Relaxed crystal structures

Li2CdSiSe4 (Pmn21), relaxed in r2SCAN+rVV10:
{"group": "Pmn2_1", "cell": {"a": 8.008, "b": 7.104, "c": 6.656}, "sites": [["Li", "4b", 0.2548, 0.3271, 0], ["Cd", "2a", 0, 0.8552, 0.997], ["Si", "2a", 0, 0.1752, 0.4982], ["Se", "2a", 0, 0.1949, 0.8395], ["Se", "2a", 0, 0.8704, 0.3967], ["Se", "4b", 0.2271, 0.3333, 0.3786]]}

NaLiCdSiSe4 (Pc), relaxed in r2SCAN+rVV10:
{"group": "Pn", "cell": {"a": 8.027, "b": 7.538, "c": 6.796, "beta": 89.35}, "sites": [["Li", "2a", 0.255, 0.3217, 0], ["Na", "2a", 0.7374, 0.3415, 0.0025], ["Cd", "2a", 0.0043, 0.8642, 0.9984], ["Si", "2a", 0.0004, 0.1704, 0.5014], ["Se", "2a", 0.0133, 0.179, 0.8348], ["Se", "2a", 0.9845, 0.8884, 0.3897], ["Se", "2a", 0.2307, 0.3066, 0.3728], ["Se", "2a", 0.7739, 0.3378, 0.4148]]}

Li2SiSe3 (Cmc21), relaxed in r2SCAN+rVV10:
{"group": "Cmc2_1", "cell": {"a": 12.149, "b": 7.071, "c": 6.332}, "sites": [["Li", "8b", 0.165, 0.3481, 0], ["Si", "4a", 0, 0.1628, 0.4856], ["Se", "8b", 0.1548, 0.3076, 0.3942], ["Se", "4a", 0, 0.1474, 0.8605]]}

Li3InSiSe5 (Pna21), relaxed in r2SCAN+rVV10:
{"group": "Pna2_1", "cell": {"a": 7.109, "b": 20.433, "c": 6.582}, "sites": [["Li", "4a", 0.1769, 0.0065, 0], ["Li", "4a", 0.1767, 0.1959, 0.0037], ["Li", "4a", 0.1556, 0.5869, 0.0009], ["Si", "4a", 0.1725, 0.4008, -0.011], ["In", "4a", 0.1719, 0.8005, 0.0002], ["Se", "4a", 0.1639, 0.9872, 0.3803], ["Se", "4a", 0.1745, 0.1926, 0.3867], ["Se", "4a", 0.1723, 0.4035, 0.3433], ["Se", "4a", 0.1247, 0.6025, 0.3793], ["Se", "4a", 0.1733, 0.805, 0.3991]]}

Li2ZnSiSe4 (Pmn21), relaxed in r2SCAN+rVV10:
{"group": "Pmn2_1", "cell": {"a": 7.701, "b": 7.114, "c": 6.51}, "sites": [["Li", "4b", 0.2543, 0.3305, 0], ["Zn", "2a", 0, 0.8557, 0.9959], ["Si", "2a", 0, 0.1642, 0.4984], ["Se", "2a", 0, 0.1682, 0.848], ["Se", "2a", 0, 0.867, 0.3741], ["Se", "4b", 0.2392, 0.326, 0.3872]]}

Li6Cd2ZnSi3Se12 (Pmn21), relaxed in r2SCAN+rVV10:
{"group": "Pmn2_1", "cell": {"a": 23.708, "b": 7.11, "c": 6.602}, "sites": [["Li", "4b", 0.0825, 0.3361, -0.0004], ["Li", "4b", 0.2486, 0.3285, 0], ["Li", "4b", 0.421, 0.3194, 0.0027], ["Zn", "2a", 0, 0.8654, 0.9947], ["Cd", "4b", 0.3316, 0.8501, 0.9973], ["Si", "2a", 0, 0.1757, 0.4943], ["Si", "4b", 0.3369, 0.1696, 0.5011], ["Se", "2a", 0, 0.1759, 0.8405], ["Se", "4b", 0.3342, 0.1913, 0.8444], ["Se", "2a", 0, 0.8788, 0.3687], ["Se", "4b", 0.3344, 0.8652, 0.4001], ["Se", "4b", 0.0764, 0.3409, 0.3832], ["Se", "4b", 0.2616, 0.3338, 0.3779], ["Se", "4b", 0.4161, 0.3189, 0.3856]]}

Li6Cd2ZnSi3Se12 (Pc), relaxed in r2SCAN+rVV10:
{"group": "Pn", "cell": {"a": 24.652, "b": 6.913, "c": 6.593, "beta": 89.56}, "sites": [["Zn", "2a", 0.0846, 0.3152, 0.9938], ["Cd", "2a", 0.4179, 0.3213, 0.9981], ["Cd", "2a", 0.752, 0.3204, 0.9954], ["Li", "2a", 0.244, 0.3207, 0.9925], ["Li", "2a", 0.5818, 0.3307, 0.9998], ["Li", "2a", 0.9181, 0.3177, 0.9987], ["Li", "2a", 0.0017, 0.8465, -0.0162], ["Li", "2a", 0.333, 0.8516, -0.0112], ["Li", "2a", 0.6655, 0.8437, -0.0141], ["Si", "2a", 0.0022, 0.1753, 0.4904], ["Si", "2a", 0.3336, 0.1769, 0.4959], ["Si", "2a", 0.6646, 0.1804, 0.4969], ["Se", "2a", 1.0024, 0.1872, 0.8374], ["Se", "2a", 0.3282, 0.1851, 0.84], ["Se", "2a", 0.6625, 0.1791, 0.8414], ["Se", "2a", 0.0043, 0.8669, 0.3722], ["Se", "2a", 0.3385, 0.8702, 0.3737], ["Se", "2a", 0.6633, 0.8708, 0.3741], ["Se", "2a", 0.0775, 0.3283, 0.3674], ["Se", "2a", 0.4111, 0.331, 0.3987], ["Se", "2a", 0.7432, 0.3249, 0.3966], ["Se", "2a", 0.2568, 0.315, 0.3729], ["Se", "2a", 0.5902, 0.3429, 0.3805], ["Se", "2a", 0.924, 0.3123, 0.3793]]}

Li6Cd2ZnSi3Se12 (I-4), relaxed in r2SCAN+rVV10:
{"group": "I-4", "cell": {"a": 5.868, "c": 32.592}, "sites": [["Li", "2a", 0, 0, 0], ["Li", "4e", 0, 0, 0.3294], ["Li", "2d", 0, 0.5, 0.75], ["Li", "4f", 0, 0.5, 0.0863], ["Si", "2b", 0, 0, 0.5], ["Si", "4e", 0, 0, 0.1699], ["Zn", "2c", 0, 0.5, 0.25], ["Cd", "4f", 0, 0.5, 0.5838], ["Se", "8g", 0.2599, 0.2858, 0.0391], ["Se", "8g", 0.2659, 0.2784, 0.369], ["Se", "8g", 0.2753, 0.2704, 0.7093]]}
